Relaxed structures from a DFT study of Mn on Ga's site at the Ga core of the 30° Shockley partial in GaAs (F-43m)

They can include metastable forms and reference structures, such as a clean host or a free molecule. Learned potentials proposed many of the starting structures, and made any amorphous part.

The defect in the dipole's cell (As288Ga287Mn, charge +1, net moment 5 μB), relaxed in r2SCAN:
576
Lattice="21.4436 -19.6645 0.9696 20.3312 19.6645 -0.8532 0 0 16.0337" pbc="T T T"
As 12.492 9.403 -0.355
Ga 28.721 10.224 -0.288
As 17.196 6.134 -0.18
Ga 26.453 6.945 -0.188
As 19.487 9.397 -0.166
As 26.423 9.394 -0.204
Ga 14.825 10.216 -0.238
Ga 21.803 10.209 -0.157
As 14.849 12.68 -0.223
Ga 24.112 13.479 -0.155
As 21.912 2.852 -0.056
Ga 17.263 3.683 -0.11
Ga 24.213 3.671 -0.073
As 24.151 6.123 -0.14
Ga 19.515 6.943 -0.145
As 21.802 12.664 -0.131
Ga 17.182 13.488 -0.147
As 17.244 15.946 -0.074
As 24.134 15.933 -0.087
Ga 19.576 16.78 -0.04
As 12.972 -0.455 0.144
As 19.731 -0.413 0.075
Ga 15.219 0.415 0.059
Ga 22.033 0.401 0.062
Ga 12.988 -2.915 0.288
Ga 26.842 -2.873 0.265
As 29.284 -6.951 0.414
As 31.622 -3.611 0.424
Ga 10.728 -6.301 0.467
Ga 31.611 -6.09 0.509
As 10.756 -3.892 0.474
As 8.391 -7.007 0.591
Ga 6.097 -2.9 0.713
Ga 33.972 -2.8 0.813
As 6.136 -0.426 0.85
Ga 3.898 0.444 0.951
As 41.206 -0.42 1.071
As 34.067 -0.329 1.108
Ga 38.918 0.423 1.118
As 4.219 2.885 1.194
Ga 6.582 3.685 1.263
As 6.636 6.142 1.369
Ga 34.481 3.756 1.477
As 34.523 6.197 1.521
Ga 8.981 6.924 1.56
Ga 11.326 10.245 1.623
As 11.428 2.808 1.684
As 32.172 3.025 1.676
As 13.689 6.129 1.725
Ga 29.888 7.03 1.701
As 29.884 9.461 1.707
As 9.58 -0.619 1.761
Ga 13.744 3.673 1.803
As 27.614 6.144 1.812
Ga 16.017 6.945 1.808
As 15.999 9.402 1.779
As 22.959 9.391 1.845
Ga 18.324 10.213 1.834
Ga 25.268 10.206 1.81
As 25.26 12.657 1.832
As 18.436 2.858 1.921
As 25.376 2.859 1.939
Ga 20.747 3.673 1.937
Ga 27.67 3.688 1.876
As 20.68 6.125 1.87
Ga 22.991 6.939 1.864
As 18.337 12.67 1.86
Ga 20.657 13.488 1.883
Ga 23.023 16.775 1.945
As 29.998 -0.416 2.02
As 20.706 15.944 1.956
As 16.285 -0.412 2.12
As 23.194 -0.423 2.085
Ga 11.766 0.395 2.078
Ga 18.584 0.411 2.082
Ga 25.479 0.407 2.072
As 18.73 -16.782 2.183
Ga 21.044 -15.953 2.159
As 21.106 -13.499 2.242
As 21.038 -3.686 2.201
Ga 16.412 -2.864 2.221
Ga 23.348 -2.874 2.211
Ga 16.496 -12.66 2.299
Ga 23.427 -12.684 2.257
As 16.5 -10.212 2.329
As 23.447 -10.228 2.29
Ga 18.81 -9.401 2.288
Ga 25.772 -9.419 2.337
As 25.761 -6.962 2.315
As 18.786 -6.95 2.275
Ga 21.098 -6.138 2.263
As 14.118 -3.698 2.307
As 28.041 -3.688 2.307
Ga 14.156 -6.15 2.351
Ga 28.085 -6.145 2.39
Ga 9.554 -3.007 2.405
Ga 30.359 -2.831 2.35
Ga 32.115 0.683 2.375
As 30.447 -10.264 2.49
Ga 11.873 -9.425 2.468
As 11.86 -6.986 2.495
As 32.788 -6.942 2.543
Ga 7.232 -6.199 2.612
Ga 35.125 -6.143 2.733
As 7.248 -3.755 2.664
Ga 7.488 0.414 2.74
As 35.177 -3.677 2.797
Ga 37.534 -2.884 2.901
As 2.829 -0.424 2.958
Ga 0.548 0.424 3.004
As 37.747 -0.425 3.085
Ga 35.464 0.407 3.123
As 7.795 2.826 3.257
As 35.612 2.877 3.429
Ga 33.377 7 3.549
Ga 10.17 3.584 3.61
As 10.163 6.069 3.597
Ga 31.075 3.862 3.704
As 31.048 6.274 3.691
Ga 12.492 6.927 3.703
As 12.493 9.401 3.653
Ga 28.728 10.24 3.73
As 17.19 6.127 3.83
Ga 26.458 6.955 3.819
As 19.488 9.396 3.843
As 26.428 9.405 3.807
Ga 14.824 10.219 3.767
As 14.843 12.685 3.78
As 14.929 2.855 3.851
As 28.839 2.867 3.87
Ga 17.255 3.673 3.904
Ga 24.218 3.676 3.935
As 24.156 6.129 3.871
Ga 19.512 6.941 3.865
Ga 21.805 10.212 3.852
As 21.813 12.67 3.877
Ga 17.176 13.489 3.862
Ga 24.127 13.489 3.854
As 17.23 15.947 3.937
As 24.176 15.948 3.921
Ga 28.906 0.39 4.05
As 21.919 2.856 3.955
Ga 19.559 16.777 3.97
As 19.766 -0.415 4.086
As 26.627 -0.423 4.103
Ga 15.062 0.412 4.094
Ga 22.057 0.406 4.081
As 22.186 -16.78 4.154
Ga 17.581 -15.951 4.203
Ga 24.515 -15.951 4.174
As 17.578 -3.686 4.224
As 24.528 -3.693 4.237
Ga 19.88 -2.867 4.198
As 12.736 -0.433 4.2
As 17.639 -13.495 4.284
As 24.584 -13.497 4.264
Ga 19.951 -12.677 4.254
Ga 26.916 -12.687 4.332
As 19.965 -10.222 4.288
Ga 15.349 -9.403 4.346
Ga 22.282 -9.409 4.29
As 15.327 -6.957 4.339
As 22.264 -6.955 4.276
Ga 17.631 -6.137 4.282
Ga 24.584 -6.147 4.304
Ga 12.941 -2.88 4.3
Ga 26.843 -2.87 4.276
As 13.049 -10.232 4.433
As 26.949 -10.226 4.355
As 29.295 -6.939 4.418
As 31.653 -3.589 4.416
Ga 29.283 -9.414 4.466
Ga 10.668 -6.133 4.487
Ga 31.623 -6.077 4.509
As 10.636 -3.655 4.498
As 8.38 -6.981 4.607
Ga 6.165 -2.903 4.717
Ga 34.036 -2.854 4.814
As 6.408 -0.439 4.811
Ga 4.082 0.418 4.926
Ga 32.253 0.657 4.873
As 41.147 -0.422 5.089
Ga 38.866 0.426 5.136
As 34.388 -0.429 5.172
As 4.246 2.873 5.193
Ga 6.595 3.676 5.257
As 6.646 6.137 5.365
Ga 34.514 3.775 5.459
As 34.538 6.209 5.53
As 32.237 2.984 5.645
Ga 8.986 6.925 5.561
Ga 11.326 10.248 5.629
As 11.386 2.786 5.715
As 13.677 6.113 5.739
Ga 29.899 7.016 5.719
As 29.889 9.45 5.721
Ga 13.724 3.65 5.82
As 27.617 6.144 5.818
Ga 16.008 6.937 5.815
As 15.994 9.397 5.784
Ga 18.321 10.211 5.841
Ga 25.265 10.202 5.821
As 25.253 12.65 5.849
As 18.44 2.86 5.928
As 25.382 2.857 5.949
Ga 20.75 3.674 5.945
Ga 27.672 3.69 5.854
As 20.681 6.126 5.879
Ga 22.991 6.939 5.873
As 22.957 9.39 5.855
As 18.336 12.67 5.865
Ga 20.657 13.489 5.887
Ga 23.027 16.783 5.94
As 30.262 -0.348 6.012
As 20.709 15.947 5.956
As 16.305 -0.418 6.071
As 23.212 -0.419 6.111
Ga 18.596 0.411 6.061
Ga 25.505 0.406 6.098
As 18.72 -16.78 6.189
Ga 21.037 -15.949 6.167
As 21.103 -13.495 6.25
As 21.045 -3.682 6.217
Ga 16.412 -2.869 6.215
Ga 23.357 -2.87 6.224
Ga 16.51 -12.654 6.305
Ga 23.423 -12.673 6.266
As 16.506 -10.207 6.342
As 23.45 -10.218 6.297
Ga 18.815 -9.397 6.299
Ga 25.777 -9.408 6.347
As 18.79 -6.946 6.289
As 25.775 -6.948 6.323
Ga 14.161 -6.156 6.345
Ga 21.102 -6.135 6.275
As 14.119 -3.705 6.286
As 28.076 -3.664 6.307
Ga 30.398 -2.791 6.337
Ga 11.628 0.386 6.273
Ga 11.875 -9.435 6.437
As 11.863 -6.996 6.434
Ga 28.104 -6.128 6.394
As 30.449 -10.263 6.495
As 32.788 -6.94 6.549
Ga 7.224 -6.21 6.638
Ga 9.521 -3.004 6.623
As 7.223 -3.771 6.713
Ga 35.131 -6.164 6.753
As 35.186 -3.703 6.826
Ga 37.537 -2.886 6.925
As 2.857 -0.414 6.9
Ga 7.348 0.434 6.94
Ga 0.566 0.426 6.967
As 37.755 -0.425 7.146
Ga 35.496 0.462 7.18
As 9.515 -0.612 7.252
As 7.757 2.852 7.284
As 35.624 2.91 7.437
Ga 10.147 3.602 7.632
As 10.153 6.08 7.608
Ga 33.38 7.013 7.554
Ga 31.082 3.762 7.668
As 31.077 6.202 7.689
Ga 12.487 6.931 7.712
As 12.491 9.405 7.661
Ga 28.724 10.219 7.743
As 17.194 6.136 7.837
Ga 26.456 6.942 7.829
As 26.425 9.391 7.816
Ga 14.827 10.211 7.778
As 14.851 12.672 7.795
As 14.949 2.854 7.858
As 28.827 2.891 7.875
Ga 17.261 3.685 7.908
Ga 24.22 3.673 7.944
As 24.153 6.124 7.881
Ga 19.513 6.945 7.872
As 19.484 9.398 7.851
Ga 21.8 10.211 7.86
As 21.8 12.666 7.887
Ga 17.182 13.488 7.872
Ga 24.11 13.48 7.863
As 17.246 15.947 7.95
As 24.132 15.935 7.932
Ga 29.034 0.451 7.995
As 21.918 2.853 7.964
Ga 19.578 16.78 7.98
As 19.737 -0.411 8.1
As 26.738 -0.412 8.093
Ga 15.214 0.416 8.078
Ga 22.043 0.402 8.094
As 22.188 -16.78 8.155
Ga 24.52 -15.954 8.172
Ga 17.601 -15.942 8.218
As 17.565 -3.68 8.233
As 24.553 -3.68 8.244
Ga 19.87 -2.862 8.206
As 12.969 -0.455 8.162
As 17.646 -13.489 8.295
As 24.586 -13.499 8.263
Ga 19.958 -12.672 8.265
Ga 26.921 -12.697 8.333
As 19.972 -10.217 8.297
Ga 22.289 -9.402 8.3
As 22.276 -6.947 8.284
Ga 17.622 -6.132 8.291
Ga 24.597 -6.136 8.312
Ga 12.986 -2.915 8.305
Ga 26.877 -2.865 8.281
As 13.03 -10.207 8.442
As 26.95 -10.232 8.361
Ga 15.341 -9.401 8.355
As 15.314 -6.951 8.35
As 29.292 -6.943 8.427
As 31.636 -3.603 8.424
Ga 29.282 -9.418 8.473
Ga 10.727 -6.301 8.485
Ga 31.622 -6.091 8.52
As 10.755 -3.893 8.491
As 8.391 -7.01 8.616
Ga 6.095 -2.898 8.731
Ga 34.001 -2.888 8.822
As 6.133 -0.425 8.868
Ga 3.895 0.445 8.97
As 34.299 -0.425 9.143
As 41.216 -0.42 9.098
Ga 38.932 0.425 9.151
As 4.217 2.886 9.211
Ga 6.58 3.685 9.279
As 6.635 6.142 9.385
Ga 34.549 3.778 9.485
As 34.537 6.211 9.537
Ga 32.237 0.657 9.648
Ga 8.98 6.924 9.576
Ga 11.324 10.245 9.64
As 11.427 2.808 9.701
As 32.233 3.041 9.706
As 13.688 6.13 9.742
Ga 29.918 6.979 9.72
As 29.896 9.423 9.724
As 9.578 -0.619 9.778
Ga 13.743 3.674 9.819
As 27.625 6.14 9.828
Ga 16.015 6.946 9.826
As 15.997 9.403 9.799
Ga 25.266 10.205 9.826
As 25.259 12.656 9.849
As 18.434 2.86 9.936
Ga 27.674 3.69 9.89
As 20.678 6.127 9.886
Ga 22.989 6.941 9.88
As 22.958 9.393 9.861
Ga 18.322 10.214 9.852
As 18.335 12.671 9.879
Ga 20.655 13.489 9.901
As 25.388 2.853 9.954
Ga 20.745 3.675 9.951
As 20.705 15.945 9.977
Ga 23.022 16.776 9.964
As 16.28 -0.413 10.136
As 23.251 -0.415 10.098
As 30.15 -0.407 10.108
Ga 11.763 0.395 10.095
Ga 18.578 0.411 10.098
Ga 25.561 0.404 10.088
As 18.731 -16.778 10.205
Ga 21.046 -15.949 10.178
As 21.05 -3.679 10.216
Ga 16.41 -2.865 10.237
Ga 23.364 -2.867 10.226
As 21.109 -13.495 10.259
Ga 16.513 -12.653 10.316
Ga 23.43 -12.679 10.274
As 16.506 -10.207 10.345
As 23.453 -10.222 10.306
Ga 18.816 -9.396 10.304
As 25.775 -6.951 10.332
As 18.792 -6.945 10.291
Ga 21.105 -6.132 10.279
As 14.117 -3.701 10.324
As 28.077 -3.671 10.327
Ga 25.778 -9.411 10.354
Ga 14.155 -6.154 10.367
Ga 28.102 -6.135 10.408
Ga 9.553 -3.006 10.422
Ga 30.42 -2.863 10.395
As 30.446 -10.264 10.506
Ga 11.875 -9.435 10.482
As 11.86 -6.994 10.51
As 32.784 -6.941 10.565
Ga 7.23 -6.197 10.63
As 7.247 -3.753 10.681
Ga 35.129 -6.167 10.758
As 35.18 -3.707 10.829
Ga 7.487 0.415 10.757
Ga 37.528 -2.886 10.924
As 2.829 -0.424 10.98
Ga 0.548 0.425 11.032
As 37.739 -0.421 11.116
Ga 35.477 0.466 11.204
As 7.794 2.827 11.273
As 35.614 2.918 11.478
Ga 10.169 3.584 11.626
As 10.162 6.069 11.614
Ga 33.384 6.991 11.574
As 31.075 6.196 11.713
Ga 12.491 6.927 11.72
As 12.491 9.402 11.671
Ga 28.733 10.23 11.737
Ga 31.072 3.76 11.786
As 17.189 6.127 11.847
Ga 26.459 6.952 11.835
As 26.43 9.402 11.819
Ga 14.822 10.218 11.79
As 14.84 12.683 11.811
As 14.928 2.855 11.867
As 28.819 2.878 11.906
Ga 17.254 3.673 11.919
Ga 24.219 3.676 11.947
As 24.156 6.128 11.883
Ga 19.51 6.941 11.882
As 19.487 9.396 11.86
Ga 21.804 10.212 11.869
As 21.812 12.669 11.894
Ga 17.172 13.49 11.882
Ga 24.126 13.489 11.87
As 24.177 15.948 11.938
As 21.919 2.855 11.965
As 17.224 15.948 11.959
Ga 19.555 16.777 11.991
As 19.771 -0.415 12.091
As 26.725 -0.414 12.124
Ga 15.059 0.412 12.109
Ga 22.064 0.405 12.077
Ga 29.025 0.442 12.146
As 22.184 -16.78 12.174
Ga 24.514 -15.951 12.191
Ga 17.594 -15.941 12.232
As 17.579 -3.687 12.238
Ga 19.881 -2.866 12.21
As 12.734 -0.434 12.216
As 17.644 -13.487 12.307
As 24.583 -13.497 12.281
Ga 19.957 -12.671 12.273
Ga 26.915 -12.688 12.348
As 19.969 -10.217 12.306
Ga 22.286 -9.404 12.306
As 22.27 -6.949 12.292
Ga 17.631 -6.138 12.297
Ga 24.591 -6.141 12.32
As 24.543 -3.684 12.251
Ga 12.94 -2.882 12.316
Ga 26.864 -2.868 12.298
As 13.047 -10.239 12.449
As 26.947 -10.227 12.372
Ga 15.349 -9.408 12.363
As 15.327 -6.96 12.355
As 29.291 -6.944 12.441
Ga 29.281 -9.417 12.484
Ga 10.668 -6.136 12.501
Ga 31.619 -6.082 12.537
As 10.636 -3.658 12.513
As 31.654 -3.599 12.473
As 8.382 -6.989 12.618
Ga 6.165 -2.901 12.734
Ga 34.042 -2.839 12.833
As 6.41 -0.437 12.828
Ga 4.085 0.418 12.944
As 34.229 -0.401 13.09
As 41.138 -0.422 13.114
Ga 38.851 0.423 13.168
As 4.247 2.874 13.21
Ga 6.596 3.675 13.274
As 6.645 6.136 13.382
Ga 34.486 3.802 13.524
As 34.541 6.23 13.563
Ga 8.985 6.925 13.578
Ga 11.325 10.246 13.648
As 11.387 2.786 13.732
As 32.233 2.962 13.744
Ga 29.904 7.003 13.726
As 29.89 9.44 13.724
Ga 13.725 3.65 13.837
As 13.677 6.113 13.755
As 27.615 6.147 13.834
Ga 16.008 6.936 13.834
As 15.995 9.396 13.804
Ga 25.266 10.201 13.834
As 18.44 2.859 13.941
Ga 27.654 3.697 13.909
As 20.681 6.125 13.892
Ga 22.991 6.937 13.887
As 22.958 9.389 13.869
Ga 18.321 10.21 13.858
As 25.255 12.65 13.863
As 18.337 12.668 13.882
Ga 20.658 13.488 13.904
As 25.369 2.855 13.96
Ga 20.75 3.673 13.957
As 20.71 15.945 13.973
Ga 23.028 16.782 13.957
As 16.306 -0.419 14.083
As 23.202 -0.422 14.103
Ga 18.597 0.41 14.068
Ga 25.494 0.402 14.083
As 18.718 -16.783 14.217
Ga 21.036 -15.952 14.188
As 21.042 -3.683 14.229
Ga 16.412 -2.87 14.23
Ga 23.353 -2.872 14.234
As 30.186 -0.391 14.173
As 21.1 -13.498 14.269
Ga 23.42 -12.678 14.284
Ga 16.514 -12.646 14.33
As 23.445 -10.224 14.315
Ga 18.816 -9.394 14.316
As 25.762 -6.962 14.342
As 18.789 -6.944 14.305
Ga 21.101 -6.135 14.29
As 14.119 -3.705 14.301
As 28.05 -3.692 14.335
Ga 11.629 0.386 14.29
As 16.507 -10.201 14.361
Ga 25.77 -9.417 14.364
As 11.863 -6.998 14.449
Ga 14.16 -6.157 14.36
Ga 28.087 -6.148 14.418
Ga 30.362 -2.827 14.397
As 30.448 -10.265 14.513
Ga 11.874 -9.437 14.453
Mn 32.438 0.594 14.486
As 32.783 -6.943 14.575
Ga 7.225 -6.211 14.648
Ga 9.523 -3.005 14.638
As 7.224 -3.771 14.726
Ga 35.119 -6.146 14.778
As 35.162 -3.682 14.862
Ga 37.515 -2.888 14.943
As 2.859 -0.415 14.916
Ga 0.568 0.424 14.983
Ga 7.351 0.434 14.957
As 37.699 -0.426 15.164
Ga 35.418 0.439 15.157
As 9.518 -0.612 15.269
As 7.758 2.853 15.301
As 35.61 2.898 15.471
Ga 10.149 3.602 15.649
As 10.154 6.08 15.625
Ga 33.364 7.022 15.584
Ga 31.06 3.813 15.707
As 31.05 6.243 15.725
Ga 12.488 6.93 15.73
As 14.951 2.853 15.874
As 28.81 2.88 15.9
Ga 28.876 0.415 16.034
As 26.613 -0.426 16.116
As 22.191 -16.782 16.173
Ga 24.521 -15.955 16.189
Ga 17.584 -15.947 16.24
As 17.563 -3.68 16.249
Ga 19.868 -2.864 16.22
As 17.64 -13.493 16.317
As 24.585 -13.501 16.281
Ga 19.952 -12.676 16.284
As 19.967 -10.222 16.315
Ga 22.282 -9.41 16.317
As 22.265 -6.956 16.301
Ga 17.621 -6.132 16.308
Ga 24.583 -6.148 16.33
As 24.527 -3.695 16.261
Ga 26.92 -12.7 16.351
As 26.946 -10.237 16.378
Ga 15.338 -9.398 16.374
As 15.313 -6.949 16.367
As 13.026 -10.199 16.463
Ga 29.279 -9.423 16.492
